Relaxed surfaces of ZrV2N (P4/nmm)

Miller indices refer to the conventional cell with roughly a = 3.1 Å, c = 10.5 Å. A slab's termination, or an adsorbate's site, needn't be the most stable one. Unless it was free, the lattice is the bulk crystal's, which may come from another functional.

A (001) slab (4 N, 8 V and 4 Zr atoms), relaxed in RPBE:
16
Lattice="4.5654 0 0 0 4.5654 0 0 0 23.0135" pbc="T T F"
N 0 1.141 7.46
N 2.283 3.424 7.46
Zr 2.283 1.141 7.651
Zr 0 3.424 7.651
V 0 1.141 9.552
V 2.283 3.424 9.552
V 2.283 1.141 10.736
V 0 3.424 10.736
V 0 1.141 12.277
V 2.283 3.424 12.277
V 2.283 1.141 13.462
V 0 3.424 13.462
Zr 0 1.141 15.362
Zr 2.283 3.424 15.362
N 2.283 1.141 15.553
N 0 3.424 15.553

A (001) slab with N added as an adsorbate (9 N, 16 V and 8 Zr atoms), relaxed in RPBE with the first 16 atoms held:
33
Lattice="4.5654 4.5654 0 -4.5654 4.5654 0 0 0 23.0135" pbc="T T F"
N 0 1.141 6.21
N -2.283 3.424 6.21
N 2.283 3.424 6.21
N 0 5.707 6.21
Zr 0 3.424 6.401
Zr -2.283 5.707 6.401
Zr 2.283 5.707 6.401
Zr 0 7.989 6.401
V 0 1.141 8.302
V -2.283 3.424 8.302
V 2.283 3.424 8.302
V 0 5.707 8.302
V 0 3.424 9.486
V -2.283 5.707 9.486
V 2.283 5.707 9.486
V 0 7.989 9.486
V 0.015 1.135 11.036
V -2.289 3.439 11.036
V 2.273 3.417 11.025
V -0.007 5.697 11.025
V -0.052 3.372 12.234
V -2.283 5.706 12.203
V 2.301 5.725 12.212
V 0.002 7.992 12.21
Zr 2.324 3.43 14.076
Zr 0.006 5.748 14.076
N 2.209 5.633 14.222
Zr -0.011 1.138 14.259
Zr -2.286 3.413 14.259
N 0.052 3.476 14.259
N -2.293 5.696 14.279
N 0.009 7.998 14.326
N -0.54 2.884 15.428

A (001) slab with N added as an adsorbate (9 N, 16 V and 8 Zr atoms), relaxed in RPBE with the first 16 atoms held:
33
Lattice="4.5654 4.5654 0 -4.5654 4.5654 0 0 0 23.0135" pbc="T T F"
N 0 1.141 6.21
N -2.283 3.424 6.21
N 2.283 3.424 6.21
N 0 5.707 6.21
Zr 0 3.424 6.401
Zr -2.283 5.707 6.401
Zr 2.283 5.707 6.401
Zr 0 7.989 6.401
V 0 1.141 8.302
V -2.283 3.424 8.302
V 2.283 3.424 8.302
V 0 5.707 8.302
V 0 3.424 9.486
V -2.283 5.707 9.486
V 2.283 5.707 9.486
V 0 7.989 9.486
V 0 1.12 11.034
V -2.305 3.426 11.034
V 2.305 3.426 11.034
V 0 5.731 11.033
V 0 3.428 12.203
V -2.282 5.709 12.242
V 2.282 5.709 12.242
V 0 7.991 12.272
N 0 3.429 13.995
Zr 0 1.104 14.248
Zr -2.323 3.429 14.251
Zr 2.323 3.429 14.251
Zr 0 5.75 14.254
N -2.283 5.712 14.354
N 2.283 5.712 14.354
N 0 7.993 14.401
N 0 3.442 15.341
